Relaxed structures: amorphous Ti0.7Nb0.3O2.15 on 4H-SiC

The learned potential PET-MAD made the insulator by melting and quenching. DFT then relaxed each cell, the stacks only partly.

A periodic stack with two interfaces, and hydrogen caps where the channel is cut (C120H24Nb10O83Si120Ti23), relaxed in r2SCAN:
380
Lattice="9.2284 5.328 0 -9.2284 5.328 0 0 0 45.9535" pbc="T T T"
Si -4.598 2.672 0.024
Si -1.537 2.666 0.031
Si 1.538 2.657 0.015
Si -3.108 5.322 0.022
Si 6.166 5.328 0.022
Si 0.02 10.631 0.011
C -3.068 1.774 0.623
C 0.005 1.764 0.62
C -1.557 4.442 0.638
C 1.552 4.443 0.593
C 4.626 4.445 0.639
C -6.146 7.089 0.552
C -3.089 7.114 0.58
C -0.005 7.094 0.569
C 3.076 7.102 0.576
C -1.527 9.767 0.64
C -7.683 4.44 0.652
C -4.623 4.435 0.672
Si -3.074 1.776 2.518
Si 0.001 1.771 2.515
Si -7.687 4.44 2.52
Si -4.619 4.438 2.529
Si -1.543 4.44 2.518
Si 1.544 4.442 2.498
Si 4.617 4.439 2.512
Si -6.149 7.099 2.489
Si -3.08 7.109 2.495
Si -0.002 7.101 2.493
Si 3.076 7.102 2.493
Si -1.535 9.766 2.517
C -1.538 0.888 3.142
C 1.538 0.888 3.142
C -6.152 3.552 3.142
C -3.076 3.552 3.142
C 0 3.552 3.142
C 3.076 3.552 3.142
C 6.152 3.552 3.142
C -4.614 6.216 3.142
C -1.538 6.216 3.142
C 1.538 6.216 3.142
C 4.614 6.216 3.142
C 0 8.88 3.142
Si -1.538 0.888 5.036
Si 1.538 0.888 5.036
Si -6.152 3.552 5.036
Si -3.076 3.552 5.036
Si 0 3.552 5.036
Si 3.076 3.552 5.036
Si 6.152 3.552 5.036
Si -4.614 6.216 5.036
Si -1.538 6.216 5.036
Si 1.538 6.216 5.036
Si 4.614 6.216 5.036
Si 0 8.88 5.036
C -3.076 1.776 5.666
C 0 1.776 5.666
C 3.076 1.776 5.666
C -7.69 4.44 5.666
C -4.614 4.44 5.666
C -1.538 4.44 5.666
C 1.538 4.44 5.666
C 4.614 4.44 5.666
C 7.69 4.44 5.666
C -3.076 7.104 5.666
C 0 7.104 5.666
C 3.076 7.104 5.666
Si -3.076 1.776 7.554
Si 0 1.776 7.554
Si 3.076 1.776 7.554
Si -7.69 4.44 7.554
Si -4.614 4.44 7.554
Si -1.538 4.44 7.554
Si 1.538 4.44 7.554
Si 4.614 4.44 7.554
Si 7.69 4.44 7.554
Si -3.076 7.104 7.554
Si 0 7.104 7.554
Si 3.076 7.104 7.554
C 0 0 8.178
C -4.614 2.664 8.178
C -1.538 2.664 8.178
C 1.538 2.664 8.178
C 4.614 2.664 8.178
C -6.152 5.328 8.178
C -3.076 5.328 8.178
C 0 5.328 8.178
C 3.076 5.328 8.178
C 6.152 5.328 8.178
C -1.538 7.992 8.178
C 1.538 7.992 8.178
Si 0 0 10.071
Si -4.614 2.664 10.071
Si -1.538 2.664 10.071
Si 1.538 2.664 10.071
Si 4.614 2.664 10.071
Si -6.152 5.328 10.071
Si -3.076 5.328 10.071
Si 0 5.328 10.071
Si 3.076 5.328 10.071
Si 6.152 5.328 10.071
Si -1.538 7.992 10.071
Si 1.538 7.992 10.071
C -3.076 1.776 10.702
C 0 1.776 10.702
C 3.076 1.776 10.702
C -7.69 4.44 10.702
C -4.614 4.44 10.702
C -1.538 4.44 10.702
C 1.538 4.44 10.702
C 4.614 4.44 10.702
C 7.69 4.44 10.702
C -3.076 7.104 10.702
C 0 7.104 10.702
C 3.076 7.104 10.702
H -3.076 1.776 11.772
H 0 1.776 11.772
H 3.076 1.776 11.772
H -7.69 4.44 11.772
H -4.614 4.44 11.772
H -1.538 4.44 11.772
H 1.538 4.44 11.772
H 4.614 4.44 11.772
H 7.69 4.44 11.772
H -3.076 7.104 11.772
H 0 7.104 11.772
H 3.076 7.104 11.772
H -3.076 1.776 15.632
H 0 1.776 15.632
H 3.076 1.776 15.632
H -7.69 4.44 15.632
H -4.614 4.44 15.632
H -1.538 4.44 15.632
H 1.538 4.44 15.632
H 4.614 4.44 15.632
H 7.69 4.44 15.632
H -3.076 7.104 15.632
H 0 7.104 15.632
H 3.076 7.104 15.632
C -3.076 1.776 16.702
C 0 1.776 16.702
C 3.076 1.776 16.702
C -7.69 4.44 16.702
C -4.614 4.44 16.702
C -1.538 4.44 16.702
C 1.538 4.44 16.702
C 4.614 4.44 16.702
C 7.69 4.44 16.702
C -3.076 7.104 16.702
C 0 7.104 16.702
C 3.076 7.104 16.702
Si 0 0 17.333
Si -4.614 2.664 17.333
Si -1.538 2.664 17.333
Si 1.538 2.664 17.333
Si 4.614 2.664 17.333
Si -6.152 5.328 17.333
Si -3.076 5.328 17.333
Si 0 5.328 17.333
Si 3.076 5.328 17.333
Si 6.152 5.328 17.333
Si -1.538 7.992 17.333
Si 1.538 7.992 17.333
C 0 0 19.227
C -4.614 2.664 19.227
C -1.538 2.664 19.227
C 1.538 2.664 19.227
C 4.614 2.664 19.227
C -6.152 5.328 19.227
C -3.076 5.328 19.227
C 0 5.328 19.227
C 3.076 5.328 19.227
C 6.152 5.328 19.227
C -1.538 7.992 19.227
C 1.538 7.992 19.227
Si -3.076 1.776 19.85
Si 0 1.776 19.85
Si 3.076 1.776 19.85
Si -7.69 4.44 19.85
Si -4.614 4.44 19.85
Si -1.538 4.44 19.85
Si 1.538 4.44 19.85
Si 4.614 4.44 19.85
Si 7.69 4.44 19.85
Si -3.076 7.104 19.85
Si 0 7.104 19.85
Si 3.076 7.104 19.85
C -3.076 1.776 21.738
C 0 1.776 21.738
C 3.076 1.776 21.738
C -7.69 4.44 21.738
C -4.614 4.44 21.738
C -1.538 4.44 21.738
C 1.538 4.44 21.738
C 4.614 4.44 21.738
C 7.69 4.44 21.738
C -3.076 7.104 21.738
C 0 7.104 21.738
C 3.076 7.104 21.738
Si -1.538 0.888 22.369
Si 1.538 0.888 22.369
Si -6.152 3.552 22.369
Si -3.076 3.552 22.369
Si 0 3.552 22.369
Si 3.076 3.552 22.369
Si 6.152 3.552 22.369
Si -4.614 6.216 22.369
Si -1.538 6.216 22.369
Si 1.538 6.216 22.369
Si 4.614 6.216 22.369
Si 0 8.88 22.369
C -1.538 0.888 24.262
C 1.538 0.888 24.262
C -6.152 3.552 24.262
C -3.076 3.552 24.262
C 0 3.552 24.262
C 3.076 3.552 24.262
C 6.152 3.552 24.262
C -4.614 6.216 24.262
C -1.538 6.216 24.262
C 1.538 6.216 24.262
C 4.614 6.216 24.262
C 0 8.88 24.262
Si -3.076 1.776 24.883
Si -0.003 1.768 24.884
Si 3.075 1.779 24.889
Si -7.693 4.444 24.889
Si -4.614 4.436 24.885
Si -1.538 4.442 24.897
Si 1.548 4.444 24.896
Si 4.617 4.433 24.914
Si 7.686 4.438 24.899
Si -3.073 7.104 24.905
Si 0 7.096 24.901
Si 3.073 7.109 24.9
C -3.078 1.777 26.756
C -0.012 1.761 26.77
C 3.067 1.78 26.771
C -4.621 4.437 26.765
C -1.536 4.442 26.796
C 1.57 4.449 26.781
C 4.625 4.426 26.834
C -7.703 4.454 26.786
C -3.069 7.099 26.815
C 0.002 7.082 26.8
C 3.068 7.127 26.804
C -1.548 9.757 26.797
Si -4.603 2.67 27.402
Si -1.542 2.659 27.366
Si 1.524 2.666 27.376
Si -6.157 5.333 27.367
Si -3.088 5.316 27.407
Si 0.03 5.298 27.433
Si 6.156 5.345 27.43
Si 9.209 5.323 27.406
Si 3.102 5.351 27.432
Si -4.623 7.962 27.446
Si -1.527 7.976 27.426
Si 1.518 8.009 27.399
O -4.489 2.624 29.049
O -1.518 2.66 29.027
O 1.359 2.697 28.988
O -3.228 5.25 29.05
O -6.098 5.381 29.014
O 1.325 8.188 29.036
O 0.125 5.118 29.059
O 3.287 5.547 29.056
O 6.181 5.522 29.073
O -4.651 7.733 29.076
O -1.373 8.014 29.086
O -0.154 10.552 29.09
Ti -0.047 8.82 30.022
Ti -4.933 6.212 30.094
Ti 0.281 3.629 30.169
Ti 4.442 6.393 30.206
Ti -2.894 3.739 30.342
Ti 7.608 6.226 30.338
O -3.029 1.867 31.045
O -0.182 1.881 31.144
O -1.407 4.216 31.058
O -4.247 4.709 31.241
O 7.618 4.63 31.257
O 3.355 7.206 31.394
O 1.667 3.584 31.466
O 4.532 4.716 31.452
O -5.942 6.491 31.67
O 0.615 8.281 31.721
O -3.528 7.256 31.835
Ti 6.109 3.598 32.269
O 1.408 5.652 32.615
Nb 1.137 1.986 32.673
O -8.249 5.444 32.675
Ti 2.023 7.256 32.691
Nb 3.115 4.556 32.797
Nb -4.527 5.772 32.935
O -1.694 8.558 33.404
O -3.25 4.407 33.545
Nb 0.004 9.334 33.5
O 2.558 3.012 33.711
O 4.958 3.89 33.715
O 3.425 6.135 33.908
O -0.074 2.282 33.987
O -5.894 5.236 34.13
O 1.271 8.202 34.199
O -4.029 6.746 34.547
O 8.828 5.145 34.967
O 6.182 6.901 34.955
Ti -3.088 3.45 35.051
Ti 4.962 3.056 35.529
O -4.844 3.262 35.484
Ti -5.125 5.512 35.827
Nb 4.418 6.53 35.823
Nb -0.636 1.467 35.938
O 4.25 4.657 36.088
O -2.586 8.443 36.202
O -1.524 3.333 36.28
O -3.387 4.983 36.412
O -5.402 7.216 36.617
O 0.981 1.798 36.663
O 2.677 7.088 36.67
O -6.431 4.886 37.09
O 7.72 5.954 37.33
O 5.263 6.7 37.482
Ti -1.436 8.189 37.58
Nb 2.233 8.535 37.699
O 0.383 8.617 37.685
Nb -2.006 4.62 37.812
O -1.289 6.318 37.825
Ti 2.244 1.823 38.21
Ti 6.263 5.532 38.608
O -2.238 9.083 38.823
O 2.271 3.45 38.871
O -0.89 3.578 38.957
O -3.339 4.71 39.121
O 0.771 1.213 39.228
O 4.585 4.881 39.249
O 3.005 8.322 39.373
O -5.831 6.44 39.522
O 1.771 6.016 39.846
Ti -0.638 2.031 39.949
O 6.98 6.479 39.927
Ti 3.113 4.628 40.117
Ti -3.066 5.226 40.886
O -1.455 6.073 40.883
Ti 0.37 6.119 41.063
Ti 2.912 7.474 41.061
Ti -5.98 6.773 41.262
O 3.372 3.325 41.607
O 3.716 5.932 41.569
O -0.338 2.436 41.704
O 1.186 7.636 41.773
O -4.433 6.018 41.868
O -3.124 3.838 41.962
O 0.826 4.714 41.976
O -7.325 5.864 42.028
O -0.319 9.593 42.082
O -5.979 3.591 42.159
O 6.004 4.054 42.175
Nb 1.361 9.549 42.943
Ti 4.377 4.288 43.06
Ti -1.791 9.604 43.235
Nb 0.025 3.432 43.293
Ti -4.444 4.266 43.316
O -1.396 2.715 44.333
O 1.413 2.686 44.285
O -4.491 2.786 44.343
O 4.536 2.895 44.252
O -6.134 5.072 44.279
O -0.09 5.088 44.317
O 3.287 5.249 44.268
O 6.211 5.29 44.334
O -1.604 8.138 44.287
O 1.48 8.196 44.316
O 0.048 10.513 44.313
O -3.296 5.256 44.353
Si 4.606 2.697 45.895
Si -6.148 5.281 45.923
Si -0.019 5.303 45.945
Si 3.115 5.323 45.896
Si -1.55 8.002 45.93
Si 1.537 8.012 45.941

A periodic stack with two interfaces, and hydrogen caps where the channel is cut (C120H24Nb10O83Si120Ti23), relaxed in r2SCAN:
380
Lattice="9.2284 5.328 0 -9.2284 5.328 0 0 0 47.929" pbc="T T T"
Si 1.541 2.652 0.021
Si -6.147 5.31 0.032
Si 6.169 5.349 0.005
Si 1.538 7.992 -0.004
Si 3.072 5.32 0.053
Si -4.599 7.983 0.058
C -3.074 1.778 0.64
C -0.002 1.776 0.579
C -4.618 4.432 0.643
C 1.525 4.438 0.617
C 4.625 4.442 0.627
C 7.694 4.463 0.642
C -6.147 7.097 0.634
C -3.061 7.099 0.59
C -0.01 7.104 0.576
C 3.081 7.098 0.596
C 1.542 9.763 0.646
C -1.55 4.431 0.652
Si -3.073 1.777 2.516
Si -0.002 1.775 2.498
Si -4.614 4.436 2.517
Si -1.543 4.436 2.518
Si 1.532 4.439 2.516
Si 4.62 4.441 2.522
Si 7.692 4.446 2.514
Si -6.152 7.1 2.524
Si -3.071 7.101 2.502
Si -0.004 7.104 2.492
Si 3.078 7.103 2.508
Si 1.538 9.765 2.52
C -1.538 0.888 3.142
C 1.538 0.888 3.142
C -6.152 3.552 3.142
C -3.076 3.552 3.142
C 0 3.552 3.142
C 3.076 3.552 3.142
C 6.152 3.552 3.142
C -4.614 6.216 3.142
C -1.538 6.216 3.142
C 1.538 6.216 3.142
C 4.614 6.216 3.142
C 0 8.88 3.142
Si -1.538 0.888 5.036
Si 1.538 0.888 5.036
Si -6.152 3.552 5.036
Si -3.076 3.552 5.036
Si 0 3.552 5.036
Si 3.076 3.552 5.036
Si 6.152 3.552 5.036
Si -4.614 6.216 5.036
Si -1.538 6.216 5.036
Si 1.538 6.216 5.036
Si 4.614 6.216 5.036
Si 0 8.88 5.036
C -3.076 1.776 5.666
C 0 1.776 5.666
C 3.076 1.776 5.666
C -7.69 4.44 5.666
C -4.614 4.44 5.666
C -1.538 4.44 5.666
C 1.538 4.44 5.666
C 4.614 4.44 5.666
C 7.69 4.44 5.666
C -3.076 7.104 5.666
C 0 7.104 5.666
C 3.076 7.104 5.666
Si -3.076 1.776 7.554
Si 0 1.776 7.554
Si 3.076 1.776 7.554
Si -7.69 4.44 7.554
Si -4.614 4.44 7.554
Si -1.538 4.44 7.554
Si 1.538 4.44 7.554
Si 4.614 4.44 7.554
Si 7.69 4.44 7.554
Si -3.076 7.104 7.554
Si 0 7.104 7.554
Si 3.076 7.104 7.554
C 0 0 8.178
C -4.614 2.664 8.178
C -1.538 2.664 8.178
C 1.538 2.664 8.178
C 4.614 2.664 8.178
C -6.152 5.328 8.178
C -3.076 5.328 8.178
C 0 5.328 8.178
C 3.076 5.328 8.178
C 6.152 5.328 8.178
C -1.538 7.992 8.178
C 1.538 7.992 8.178
Si 0 0 10.071
Si -4.614 2.664 10.071
Si -1.538 2.664 10.071
Si 1.538 2.664 10.071
Si 4.614 2.664 10.071
Si -6.152 5.328 10.071
Si -3.076 5.328 10.071
Si 0 5.328 10.071
Si 3.076 5.328 10.071
Si 6.152 5.328 10.071
Si -1.538 7.992 10.071
Si 1.538 7.992 10.071
C -3.076 1.776 10.702
C 0 1.776 10.702
C 3.076 1.776 10.702
C -7.69 4.44 10.702
C -4.614 4.44 10.702
C -1.538 4.44 10.702
C 1.538 4.44 10.702
C 4.614 4.44 10.702
C 7.69 4.44 10.702
C -3.076 7.104 10.702
C 0 7.104 10.702
C 3.076 7.104 10.702
H -3.076 1.776 11.772
H 0 1.776 11.772
H 3.076 1.776 11.772
H -7.69 4.44 11.772
H -4.614 4.44 11.772
H -1.538 4.44 11.772
H 1.538 4.44 11.772
H 4.614 4.44 11.772
H 7.69 4.44 11.772
H -3.076 7.104 11.772
H 0 7.104 11.772
H 3.076 7.104 11.772
H -3.076 1.776 15.632
H 0 1.776 15.632
H 3.076 1.776 15.632
H -7.69 4.44 15.632
H -4.614 4.44 15.632
H -1.538 4.44 15.632
H 1.538 4.44 15.632
H 4.614 4.44 15.632
H 7.69 4.44 15.632
H -3.076 7.104 15.632
H 0 7.104 15.632
H 3.076 7.104 15.632
C -3.076 1.776 16.702
C 0 1.776 16.702
C 3.076 1.776 16.702
C -7.69 4.44 16.702
C -4.614 4.44 16.702
C -1.538 4.44 16.702
C 1.538 4.44 16.702
C 4.614 4.44 16.702
C 7.69 4.44 16.702
C -3.076 7.104 16.702
C 0 7.104 16.702
C 3.076 7.104 16.702
Si 0 0 17.333
Si -4.614 2.664 17.333
Si -1.538 2.664 17.333
Si 1.538 2.664 17.333
Si 4.614 2.664 17.333
Si -6.152 5.328 17.333
Si -3.076 5.328 17.333
Si 0 5.328 17.333
Si 3.076 5.328 17.333
Si 6.152 5.328 17.333
Si -1.538 7.992 17.333
Si 1.538 7.992 17.333
C 0 0 19.227
C -4.614 2.664 19.227
C -1.538 2.664 19.227
C 1.538 2.664 19.227
C 4.614 2.664 19.227
C -6.152 5.328 19.227
C -3.076 5.328 19.227
C 0 5.328 19.227
C 3.076 5.328 19.227
C 6.152 5.328 19.227
C -1.538 7.992 19.227
C 1.538 7.992 19.227
Si -3.076 1.776 19.85
Si 0 1.776 19.85
Si 3.076 1.776 19.85
Si -7.69 4.44 19.85
Si -4.614 4.44 19.85
Si -1.538 4.44 19.85
Si 1.538 4.44 19.85
Si 4.614 4.44 19.85
Si 7.69 4.44 19.85
Si -3.076 7.104 19.85
Si 0 7.104 19.85
Si 3.076 7.104 19.85
C -3.076 1.776 21.738
C 0 1.776 21.738
C 3.076 1.776 21.738
C -7.69 4.44 21.738
C -4.614 4.44 21.738
C -1.538 4.44 21.738
C 1.538 4.44 21.738
C 4.614 4.44 21.738
C 7.69 4.44 21.738
C -3.076 7.104 21.738
C 0 7.104 21.738
C 3.076 7.104 21.738
Si -1.538 0.888 22.368
Si 1.538 0.888 22.368
Si -6.152 3.552 22.368
Si -3.076 3.552 22.368
Si 0 3.552 22.368
Si 3.076 3.552 22.368
Si 6.152 3.552 22.368
Si -4.614 6.216 22.368
Si -1.538 6.216 22.368
Si 1.538 6.216 22.368
Si 4.614 6.216 22.368
Si 0 8.88 22.368
C -1.538 0.888 24.262
C 1.538 0.888 24.262
C -6.152 3.552 24.262
C -3.076 3.552 24.262
C 0 3.552 24.262
C 3.076 3.552 24.262
C 6.152 3.552 24.262
C -4.614 6.216 24.262
C -1.538 6.216 24.262
C 1.538 6.216 24.262
C 4.614 6.216 24.262
C 0 8.88 24.262
Si -0.007 1.774 24.889
Si -4.615 4.438 24.915
Si -1.54 4.438 24.88
Si 1.542 4.447 24.896
Si 4.615 4.437 24.879
Si -6.15 7.103 24.872
Si -3.076 7.102 24.913
Si 0.002 7.104 24.878
Si 3.079 7.104 24.884
Si 6.148 7.105 24.919
Si -1.539 9.763 24.875
Si 1.542 9.764 24.913
C 3.076 1.782 26.733
C -1.543 4.438 26.744
C -1.541 9.754 26.739
C -0.017 1.77 26.777
C -4.618 4.441 26.829
C 4.622 4.432 26.752
C 1.55 4.458 26.808
C 0.009 7.101 26.75
C 3.085 7.102 26.752
C 1.548 9.757 26.836
C -3.076 7.102 26.851
C 6.141 7.103 26.854
Si 1.528 2.66 27.328
Si -1.535 2.682 27.425
Si 4.588 2.671 27.392
Si -3.067 5.305 27.434
Si -0.018 5.329 27.365
Si 3.12 5.346 27.404
Si 6.161 5.298 27.375
Si -6.148 5.362 27.436
Si 1.555 7.95 27.397
Si -1.504 7.993 27.393
Si -0.021 10.641 27.391
Si 4.577 7.992 27.472
O 1.535 2.61 28.957
O 6.177 5.083 29.024
O 9.036 5.232 29
O -0.173 5.402 29
O 3.376 5.44 29.034
O 1.584 7.696 29.038
O -1.305 8.036 29.038
O 4.418 2.771 29.056
O -1.546 2.874 29.055
O -2.966 5.196 29.083
O -6.134 5.606 29.056
O 4.354 7.989 29.107
Ti 2.691 1.798 30.034
Nb -1.662 4.409 30.25
Ti -0.037 7.066 30.225
Nb 4.713 4.385 30.304
Ti 3.104 7.278 30.288
Ti -1.308 9.805 30.258
O 0.14 3.533 31.124
O 3.086 3.547 31.11
O 6.21 3.816 31.133
O -1.213 6.119 31.125
O 1.534 6.077 31.067
O -0.063 8.695 31.198
O 8.013 5.919 31.32
O 1.69 1.23 31.361
O 4.367 5.999 31.436
O 2.635 8.43 31.522
O -2.443 3.99 31.875
Nb 1.448 4.421 32.021
Ti 0.073 1.304 32.333
Ti 1.273 8.916 32.877
O 0.004 4.838 33.331
O -8.693 5.184 33.293
O -1.121 2.267 33.388
Ti 4.338 5.589 33.359
O 4.539 3.81 33.493
O 1.83 3.109 33.56
O 2.639 5.615 33.604
Nb -1.881 3.919 33.818
O 0.191 7.83 33.852
O 2.685 9.077 34.091
O -5.387 6.411 34.315
O -3.656 3.697 34.362
O -2.09 5.925 34.52
Ti 3.476 2.802 34.595
Ti -5.197 4.644 34.782
O 5.431 5.953 34.914
Ti 0.793 4.298 34.996
Nb -1.049 7.271 35.168
O -2.152 8.833 35.303
O -0.793 3.663 35.464
O 0.594 5.95 35.747
O 2.22 3.47 35.972
O 4.607 3.277 36.203
Nb 5.966 4.792 36.247
O -5.385 4.639 36.576
O 2.023 7.742 37.008
O -0.888 7.302 37.092
O 7.43 5.425 37.346
Ti 3.286 4.038 37.501
O 4.628 5.258 37.62
Ti 0.75 6.612 37.58
Ti -6.604 3.95 37.699
O -8.075 5.066 37.855
O 1.569 4.923 38.104
Ti -0.382 0.395 38.489
O -0.003 2.172 38.9
O 2.977 3.048 38.974
O -5.804 3.412 39.216
O 0.511 7.402 39.346
Nb 1.157 3.493 39.589
O -0.553 10.072 40.031
O 0.258 4.875 40.43
Nb 0.121 8.454 40.785
Ti 3.438 8.044 40.883
O 3.559 6.224 41.176
O 1.431 2.973 41.421
O -3.112 5.99 41.631
O 1.814 8.621 41.568
O -4.386 3.417 41.674
O -1.461 3.564 41.831
O -1.092 7.694 41.886
Ti 0.311 4.16 42.26
Ti -2.948 4.292 42.377
Ti 3.255 5.521 42.826
O 1.494 5.55 42.925
Ti -2.515 6.936 43.024
O 3.426 3.757 43.59
O -1.594 5.547 43.707
O -2.66 8.675 43.848
O -4.155 6.01 43.968
O 4.374 6.423 43.98
O 0.03 3.522 44.055
O 7.193 6.093 44.149
O 0.121 9.381 44.075
O -3.149 3.483 44.205
O -6.153 4.028 44.191
Ti 5.81 6.995 44.948
Nb -1.548 9.717 44.903
Ti -4.583 4.702 45.031
Ti -1.2 4.226 45.112
Ti 1.617 9.514 45.207
Nb 3.13 3.525 45.392
O -4.495 2.665 46.287
O -1.645 2.731 46.267
O 1.698 2.678 46.273
O 4.534 2.728 46.302
O 3.08 5.139 46.3
O -3.123 5.179 46.301
O -0.162 5.168 46.297
O -6.148 5.252 46.309
O 6.206 5.424 46.282
O 1.586 8.068 46.287
O -1.575 8.288 46.284
O 0.097 10.534 46.281
Si -4.593 2.663 47.917
Si -1.558 2.672 47.908
Si -3.08 5.3 47.922
Si -0.039 5.312 47.922
Si -1.54 8.041 47.888
Si 0.015 10.642 47.915
